Relaxed structures: Fm-3m TbAs(100) on Pm-3m SrTl(111)

5 cells of TbAs(100) on 3 of SrTl(111), with [001] along [10-1]; the film is strained by +1.8% and −2.1% in the plane and +0.3% along its normal. The learned potential PET-MAD placed the film on the substrate, for up to three pairs of terminations. DFT then relaxed up to 6 Å on each side of the interface, with the rest of the substrate held and the rest of the film rigid, and the same atoms of each slab alone.

The interface (20 As, 15 Sr, 20 Tb and 15 Tl atoms), relaxed in r2SCAN+rVV10:
70
Lattice="5.7036 0 0 -2.8518 14.8183 0 0 0 34.56" pbc="T T F"
Sr 2.85 1.654 6.603
Sr -0.002 6.594 6.603
Sr 2.85 11.533 6.603
Tl 0.001 0.01 7.694
Tl 2.853 4.949 7.694
Tl 0.001 9.889 7.694
Sr 0 3.296 8.901
Sr 2.852 8.236 8.901
Sr 0 13.175 8.901
Tl 2.852 1.648 10.04
Tl 0.001 6.587 10.04
Tl 2.852 11.527 10.04
Sr 5.702 0 11.224
Sr 2.85 4.939 11.224
Sr -0.001 9.878 11.224
Tl 2.78 8.239 12.424
Tl 0.124 3.238 12.541
Tl -0.02 13.162 12.479
Sr -0.144 6.592 13.415
Sr 2.956 1.646 13.459
Sr 2.922 11.492 13.488
Tl 0.256 0.094 14.618
Tl 2.281 4.789 14.849
Tl 0.116 9.825 14.87
Sr 2.916 8.135 16.003
Sr 5.059 3.313 16.123
Sr 0.536 13.206 16.092
Tl 2.252 1.6 16.625
Tl 0.077 6.524 16.62
Tl 3.44 11.361 16.683
As 4.272 4.043 19.14
As 1.421 7.066 19.082
As -1.59 9.951 19.11
As 1.255 12.983 19.137
As 1.288 1.117 19.209
Tb 1.259 10.04 19.249
Tb 4.16 1.105 19.337
Tb 1.431 4.084 19.288
Tb 4.244 6.98 19.368
Tb -1.595 13.008 19.358
Tb 1.334 1.128 22.141
As 4.18 1.109 22.138
As 1.362 4.089 22.106
Tb 4.213 4.066 22.117
Tb 1.335 7.046 22.123
As 4.193 7.041 22.138
Tb -1.555 10.015 22.106
As 1.3 10.003 22.084
As -1.553 12.967 22.142
Tb 1.298 12.963 22.124
As 1.324 1.112 25.002
Tb 4.176 1.112 25.031
Tb 1.324 4.076 25.031
As 4.175 4.076 25.002
As 1.324 7.04 25.002
Tb 4.176 7.04 25.031
As -1.528 10.003 25.002
Tb 1.324 10.003 25.031
Tb -1.528 12.967 25.031
As 1.324 12.967 25.002
Tb 1.321 1.113 27.823
Tb 4.173 4.077 27.823
Tb 1.321 7.041 27.823
Tb -1.53 10.004 27.823
Tb 1.321 12.968 27.823
As 4.176 1.114 27.967
As 1.324 4.077 27.967
As 4.176 7.041 27.967
As 1.324 10.005 27.967
As -1.528 12.968 27.967

The strained slab of Fm-3m TbAs(100) alone (20 As and 20 Tb atoms), relaxed in r2SCAN+rVV10:
40
Lattice="5.7036 0 0 -2.8518 14.8183 0 0 0 22.4" pbc="T T F"
As 1.299 1.102 6.8
As 4.151 4.065 6.8
As 1.299 7.029 6.8
As -1.552 9.993 6.8
As 1.299 12.956 6.8
Tb 4.149 1.101 6.947
Tb 1.297 4.065 6.947
Tb 4.149 7.028 6.947
Tb 1.297 9.992 6.947
Tb -1.554 12.956 6.947
Tb 1.3 1.099 9.734
Tb 4.152 4.063 9.734
Tb 1.3 7.026 9.734
Tb -1.552 9.99 9.734
Tb 1.3 12.954 9.734
As 4.151 1.101 9.772
As 1.3 4.064 9.772
As 4.151 7.028 9.772
As 1.3 9.992 9.772
As -1.552 12.955 9.772
As 1.301 1.097 12.635
As 4.152 4.061 12.635
As 1.301 7.025 12.635
As -1.551 9.988 12.635
As 1.3 12.952 12.635
Tb 4.153 1.097 12.664
Tb 1.301 4.061 12.664
Tb 4.153 7.024 12.664
Tb 1.301 9.988 12.664
Tb -1.551 12.952 12.664
Tb 1.298 1.098 15.456
Tb 4.15 4.062 15.456
Tb 1.298 7.026 15.456
Tb -1.553 9.989 15.456
Tb 1.298 12.953 15.456
As 4.152 1.099 15.6
As 1.3 4.062 15.6
As 4.152 7.026 15.6
As 1.3 9.99 15.6
As -1.551 12.953 15.6

The interface (20 As, 15 Sr, 20 Tb and 15 Tl atoms), relaxed in r2SCAN+rVV10:
70
Lattice="5.7036 0 0 -2.8518 14.8183 0 0 0 35.84" pbc="T T F"
Tl 0.01 0.013 7.011
Tl 2.862 4.952 7.011
Tl 0.01 9.891 7.011
Sr 0.007 3.298 7.814
Sr 2.859 8.238 7.814
Sr 0.007 13.177 7.814
Tl 2.858 1.649 8.768
Tl 0.007 6.588 8.768
Tl 2.858 11.528 8.768
Sr 0.001 0.002 10.321
Sr 2.853 4.941 10.321
Sr 0.001 9.881 10.321
Tl 0.002 3.298 11.474
Tl 2.853 8.237 11.474
Tl 0.001 13.177 11.474
Sr 2.824 1.643 12.57
Sr 0.042 6.599 12.566
Sr 2.849 11.53 12.574
Tl 2.989 4.935 13.774
Tl 0.039 9.9 13.818
Tl 2.706 14.796 13.815
Sr 0.111 3.289 14.893
Sr 2.872 8.22 14.91
Sr -0.114 13.17 14.934
Tl 2.983 1.634 16.087
Tl 0.024 6.566 16.125
Tl 2.708 11.514 16.147
Sr 5.637 0.068 17.244
Sr 3.089 4.904 17.168
Sr -0.141 9.814 17.228
As 1.312 1.978 19.864
As 1.348 7.933 19.869
As -1.309 10.867 20
As 1.521 13.86 19.999
As 4.098 4.947 20.069
Tb 4.162 2.008 20.165
Tb -1.511 7.881 20.184
Tb 1.556 10.919 20.21
Tb 1.228 4.956 20.252
Tb -1.317 13.804 20.257
Tb 1.369 1.984 22.98
As 4.22 1.989 22.978
Tb 4.189 4.948 23.014
As 1.335 4.953 23.01
As -1.471 7.909 22.982
Tb 1.38 7.926 22.98
Tb -1.401 10.865 22.998
As 1.454 10.882 22.996
As -1.407 13.839 23.011
Tb 1.444 13.851 22.999
As 1.396 1.988 25.876
Tb 4.248 1.988 25.906
Tb 1.396 4.952 25.906
As 4.248 4.952 25.876
Tb -1.455 7.915 25.906
As 1.396 7.915 25.876
As -1.456 10.879 25.876
Tb 1.396 10.879 25.906
Tb -1.455 13.842 25.906
As 1.396 13.843 25.876
Tb 1.394 1.989 28.698
Tb 4.246 4.953 28.698
Tb 1.394 7.916 28.698
Tb -1.458 10.88 28.698
Tb 1.394 13.844 28.698
As 4.248 1.989 28.842
As 1.396 4.953 28.842
As -1.456 7.917 28.842
As 1.396 10.88 28.842
As -1.456 13.844 28.842
